Relaxed structures from a DFT study of the aqueous oxidation of the Si-Si bond of Si(SiH3)2(OH)-SiH3 (a cluster model of silicon) by H2O2 with NH3; 3 further explicit waters, its parts already together, multistep oxidation

They can include metastable forms and fragments. Learned potentials proposed many of the starting structures.

The reactants' complex (21 H, 1 N, 6 O and 4 Si atoms, singlet), relaxed in B3LYP-D4 in a continuum of water:
32
pbc="F F F"
O -0.003 0.246 -0.121
Si -0.057 1.168 -1.463
Si -0.966 3.304 -1.037
Si 2.086 1.505 -2.391
Si -1.383 0.205 -3.163
O 2.396 -1.796 0.507
O 2.276 -0.414 0.911
N -1.039 -2.187 0.13
O 0.667 -2.866 2.313
O -0.99 1.035 2.188
O -0.06 -0.834 3.927
H -0.656 -1.192 -0.021
H -2.376 3.219 -0.56
H -0.19 4.03 0.008
H -0.958 4.141 -2.269
H 1.998 2.307 -3.644
H 2.745 0.211 -2.729
H 2.989 2.232 -1.454
H -2.793 0.013 -2.718
H -1.406 1.074 -4.373
H -0.866 -1.131 -3.575
H 0.835 -3.676 2.817
H 1.393 -0.134 0.492
H -0.531 -2.612 0.93
H -0.889 -2.754 -0.711
H 1.848 -2.264 1.189
H 0.409 -2.167 2.974
H -2.043 -2.155 0.333
H -0.613 0.777 1.293
H -0.611 1.906 2.381
H -0.795 -1.055 4.519
H -0.417 -0.133 3.318

The products' complex (21 H, 1 N, 6 O and 4 Si atoms, singlet), relaxed in B3LYP-D4 in a continuum of water:
32
pbc="F F F"
O -2.425 -0.188 -0.003
Si -1.226 -0.14 1.164
Si -1.896 1.514 2.711
Si -1.201 -2.298 2.118
Si -2.775 0.481 -1.465
O 0.2 0.221 0.517
O 0.571 2.533 -0.711
N 1.078 -0.949 -1.776
O 3.52 -1.92 -0.595
O 1.145 1.55 -3.193
O 2.494 -0.597 1.563
H -0.271 3.01 -0.679
H -1.981 2.851 2.054
H -3.231 1.228 3.31
H -0.923 1.632 3.834
H -0.832 -3.323 1.099
H -0.197 -2.381 3.217
H -2.52 -2.688 2.692
H -4.142 0.058 -1.847
H -1.811 0.017 -2.493
H -2.718 1.963 -1.388
H 1.606 -0.284 1.216
H 0.407 1.678 -0.209
H 0.945 1.992 -2.327
H 1.181 -0.162 -2.447
H 0.459 -1.664 -2.167
H 4.345 -1.481 -0.852
H 2.004 -1.361 -1.551
H 0.669 -0.554 -0.878
H 2.012 1.892 -3.457
H 3.228 -1.457 0.233
H 2.284 -1.176 2.311

An intermediate (21 H, 1 N, 6 O and 4 Si atoms, singlet), relaxed in B3LYP-D4 in a continuum of water:
32
pbc="F F F"
O -1.768 3.163 0.037
Si -0.711 1.716 -0.116
Si -1.55 1.341 -2.285
Si 1.3 2.915 0.164
Si -1.659 0.644 1.769
O 1.258 0.138 -1.405
O 0.336 0.055 -0.277
N 2.02 -0.902 1.624
O 0.72 -2.243 -2.703
O -0.724 -2.42 -0.358
O 0.704 -3.42 1.774
H -1.627 3.692 0.837
H -1.485 -0.078 -2.73
H -2.981 1.751 -2.389
H -0.828 2.147 -3.315
H 2.45 2.103 0.655
H 1.747 3.575 -1.099
H 1.113 4.025 1.148
H -1.866 1.641 2.861
H -0.893 -0.488 2.364
H -3.012 0.107 1.437
H 1.058 -0.686 -1.918
H 1.39 -0.442 0.904
H 2.979 -0.965 1.269
H 2.02 -0.356 2.491
H 1.643 -1.859 1.807
H 0.098 -2.506 -1.987
H 0.161 -2.108 -3.484
H -1.692 -2.405 -0.373
H -0.434 -1.468 -0.31
H 0.144 -3.521 2.559
H 0.088 -3.148 1.051
